Relaxed structures: Pca21 ZrO2(210) on P21 HfZrO4(102) [ferroelectric hafnia (210)]

1 cell of ZrO2(210) on 1 of HfZrO4(102), with [001] along [010]; the film is strained by −0.5% and −0.5% in the plane and +0.6% along its normal. The learned potential PET-MAD placed the film on the substrate, for up to three pairs of terminations. DFT then relaxed up to 6 Å on each side of the interface, with the rest of the substrate held and the rest of the film rigid, and the same atoms of each slab alone.

The interface (16 Hf, 128 O and 48 Zr atoms), relaxed in r2SCAN+rVV10:
192
Lattice="5.0603 0 0 0 11.3636 0 0 0 50.4" pbc="T T F"
O 4.167 6.34 6.73
O 3.863 0.816 6.754
Hf 4.895 10.657 7.421
Zr 2.976 5.015 7.544
O 3.683 9.043 7.521
O 4.101 3.392 7.72
O 1.099 8.945 7.695
O 1.585 3.357 7.803
O 1.571 0.053 8.119
Hf 2.758 1.746 8.154
Zr 4.928 7.431 8.252
O 1.618 6.195 8.457
Zr 2.411 9.535 9.136
O 4.12 10.899 9.223
O 4.08 5.517 9.268
Hf 0.184 3.65 9.413
O 3.896 2.052 9.835
O 1.351 1.99 10.048
O 3.73 8.04 9.965
O 1.188 7.996 10.163
O 1.826 4.446 10.46
Hf 2.453 6.366 10.486
Zr 0.037 0.485 10.808
O 1.762 10.671 10.775
O 4.407 3.862 11.478
Zr 2.586 2.762 11.565
Hf 5.035 8.244 11.831
O 4.311 10.126 11.842
O 3.782 6.528 12.137
O 3.784 1.19 12.342
O 1.254 6.458 12.291
O 1.252 1.119 12.496
O 1.805 8.882 12.769
Hf 2.516 10.784 12.793
O 1.832 3.837 13.108
Zr 5.04 4.938 13.082
Zr 2.51 7.18 13.877
O 4.362 8.28 13.852
Hf 5.046 1.334 14.167
O 4.335 3.236 14.191
O 3.782 10.998 14.464
O 1.254 10.928 14.618
O 3.784 5.66 14.668
O 1.252 5.589 14.823
O 1.805 1.988 15.096
Hf 2.516 3.89 15.12
O 1.832 8.307 15.434
Zr 5.04 9.408 15.409
Zr 2.51 0.286 16.204
O 4.362 1.387 16.179
Hf 5.046 5.804 16.494
O 4.335 7.706 16.517
O 3.782 4.105 16.79
O 1.254 4.034 16.945
O 3.784 10.13 16.995
O 1.252 10.059 17.15
O 1.805 6.458 17.423
Hf 2.516 8.36 17.446
Zr 5.04 2.514 17.736
O 1.832 1.414 17.761
Zr 2.51 4.756 18.531
O 4.362 5.857 18.506
O 4.335 0.813 18.844
Hf 5.046 10.274 18.821
O 3.782 8.575 19.117
O 3.784 3.236 19.322
O 1.254 8.504 19.272
O 1.251 3.166 19.478
Hf 2.517 1.466 19.774
O 1.806 10.929 19.753
O 1.833 5.884 20.087
Zr 5.04 6.984 20.062
O 4.359 10.329 20.838
Zr 2.509 9.226 20.858
Hf 5.045 3.384 21.151
O 4.337 5.285 21.174
O 3.782 1.685 21.447
O 1.252 1.611 21.607
O 3.784 7.71 21.646
O 1.25 7.634 21.807
O 1.806 4.038 22.079
Hf 2.518 5.938 22.102
Zr 5.042 0.09 22.391
O 1.829 10.346 22.417
Zr 2.509 2.336 23.186
O 4.358 3.44 23.171
Hf 5.048 7.856 23.482
O 4.336 9.755 23.507
O 3.783 6.162 23.776
O 1.255 6.082 23.938
O 3.779 0.815 23.968
O 1.255 0.733 24.132
O 1.806 8.508 24.411
Hf 2.518 10.406 24.434
O 1.826 3.453 24.742
Zr 5.042 4.57 24.722
Zr 2.51 6.81 25.522
O 4.363 7.911 25.505
Zr 5.043 0.964 25.812
O 4.354 2.876 25.846
O 3.779 10.621 26.116
O 3.784 5.297 26.303
O 1.259 10.542 26.277
O 1.252 5.216 26.467
O 1.824 1.602 26.747
Zr 2.514 3.513 26.779
O 1.831 7.922 27.083
Zr 5.044 9.038 27.06
O 4.361 1.019 27.853
Zr 2.511 11.272 27.866
Zr 5.044 5.438 28.155
O 4.356 7.348 28.189
O 3.785 3.736 28.466
O 1.256 3.653 28.631
O 3.787 9.767 28.646
O 1.252 9.683 28.81
O 1.824 6.073 29.09
Zr 2.516 7.983 29.122
O 1.829 1.027 29.423
Zr 5.044 2.142 29.408
Zr 2.512 4.381 30.214
O 4.357 5.499 30.199
O 4.354 0.454 30.535
Zr 5.045 9.909 30.5
O 3.785 8.21 30.813
O 3.787 2.872 30.988
O 1.258 8.126 30.977
O 1.254 2.782 31.156
O 1.819 10.547 31.436
Zr 2.517 1.091 31.467
O 1.823 5.495 31.77
Zr 5.043 6.616 31.753
O 4.352 9.974 32.544
Zr 2.513 8.855 32.562
Zr 5.047 3.015 32.848
O 4.352 4.925 32.879
O 3.784 1.322 33.161
O 1.258 1.233 33.33
O 3.787 7.343 33.34
O 1.254 7.253 33.508
O 1.819 3.654 33.787
Zr 2.517 5.562 33.819
O 1.823 9.965 34.122
Zr 5.043 11.086 34.105
Zr 2.513 1.962 34.914
O 4.352 3.081 34.896
Zr 5.047 7.486 35.2
O 4.352 9.395 35.231
O 3.784 5.793 35.513
O 3.787 0.45 35.692
O 1.258 5.704 35.681
O 1.254 0.36 35.859
O 1.819 8.124 36.139
Zr 2.517 10.033 36.171
O 1.823 3.072 36.474
Zr 5.043 4.193 36.457
O 4.352 7.551 37.248
Zr 2.513 6.433 37.266
Zr 5.047 0.593 37.552
O 4.352 2.502 37.583
O 3.784 10.263 37.865
O 3.787 4.92 38.044
O 1.258 10.175 38.033
O 1.254 4.83 38.211
O 1.787 1.231 38.522
Zr 2.5 3.12 38.524
Zr 0.058 8.612 38.789
O 1.87 7.495 38.862
O 4.276 0.72 39.593
Zr 2.567 10.88 39.568
Zr 4.978 5.009 39.867
O 4.372 6.939 39.894
O 3.709 3.391 40.212
O 3.892 9.395 40.309
O 1.195 3.32 40.413
O 1.38 9.295 40.522
Zr 2.729 7.709 40.966
O 1.534 5.848 41.11
O 1.558 0.424 41.175
Zr 4.938 1.83 41.236
O 4.105 5.229 41.918
Zr 2.392 3.952 42.113
Zr 0.254 9.655 42.214
O 4.1 11.348 42.258
O 4.141 8.037 42.571
O 3.64 2.46 42.676
O 1.595 7.977 42.673
Zr 0.445 6.363 42.83
O 1.156 2.338 42.85
Zr 2.364 0.732 42.997
O 1.62 5.025 43.645
O 1.333 10.569 43.674

The strained slab of Pca21 ZrO2(210) alone (64 O and 32 Zr atoms), relaxed in r2SCAN+rVV10:
96
Lattice="5.0603 0 0 0 11.3636 0 0 0 32" pbc="T T F"
O 3.855 2.491 6.839
O 4.137 8.04 6.869
Zr 4.891 0.957 7.494
Zr 2.97 6.685 7.669
O 3.678 10.725 7.652
O 4.128 5.079 7.835
O 1.106 10.595 7.828
O 1.61 5.011 7.942
O 1.561 1.708 8.255
Zr 2.789 3.393 8.294
Zr 4.918 9.101 8.387
O 1.566 7.817 8.589
O 4.086 1.273 9.322
Zr 2.405 11.228 9.265
O 4.055 7.208 9.392
Zr 0.199 5.35 9.537
O 3.907 3.767 9.993
O 3.716 9.742 10.087
O 1.362 3.659 10.202
O 1.174 9.668 10.29
O 1.847 6.117 10.609
Zr 2.445 8.049 10.632
O 1.745 0.972 10.916
Zr 0.037 2.175 10.935
O 4.405 5.566 11.648
Zr 2.591 4.445 11.714
O 4.315 0.46 11.986
Zr 5.03 9.938 11.977
O 3.785 8.23 12.269
O 3.787 2.879 12.479
O 1.258 8.133 12.469
O 1.254 2.789 12.647
O 1.819 10.553 12.926
Zr 2.517 1.098 12.958
Zr 5.043 6.623 13.244
O 1.823 5.502 13.261
O 4.352 9.981 14.035
Zr 2.513 8.862 14.053
Zr 5.047 3.022 14.339
O 4.352 4.932 14.37
O 3.784 1.329 14.652
O 1.258 1.24 14.82
O 3.787 7.349 14.831
O 1.254 7.26 14.998
O 1.819 3.66 15.278
Zr 2.517 5.569 15.31
O 1.823 9.972 15.613
Zr 5.043 11.093 15.596
Zr 2.513 1.969 16.405
O 4.352 3.088 16.387
Zr 5.047 7.493 16.691
O 4.352 9.402 16.722
O 3.784 5.799 17.004
O 3.787 0.456 17.183
O 1.258 5.711 17.172
O 1.254 0.367 17.351
O 1.819 8.131 17.63
Zr 2.517 10.04 17.662
Zr 5.043 4.2 17.948
O 1.823 3.079 17.965
O 4.352 7.558 18.739
Zr 2.513 6.44 18.757
Zr 5.047 0.6 19.043
O 4.352 2.509 19.074
O 3.784 10.27 19.356
O 3.787 4.927 19.535
O 1.258 10.181 19.524
O 1.254 4.837 19.703
O 1.787 1.238 20.012
Zr 2.5 3.127 20.015
Zr 0.058 8.619 20.28
O 1.87 7.502 20.353
O 4.276 0.727 21.084
Zr 2.567 10.887 21.059
Zr 4.978 5.016 21.358
O 4.372 6.946 21.385
O 3.709 3.398 21.703
O 3.892 9.402 21.8
O 1.194 3.327 21.904
O 1.38 9.302 22.013
Zr 2.729 7.716 22.457
O 1.534 5.855 22.601
O 1.558 0.431 22.666
Zr 4.937 1.837 22.727
O 4.105 5.236 23.409
Zr 2.392 3.959 23.604
Zr 0.254 9.662 23.705
O 4.1 11.355 23.749
O 4.141 8.044 24.062
O 3.64 2.467 24.167
O 1.595 7.984 24.164
O 1.156 2.345 24.341
Zr 0.445 6.37 24.321
Zr 2.363 0.739 24.488
O 1.619 5.032 25.136
O 1.333 10.576 25.165
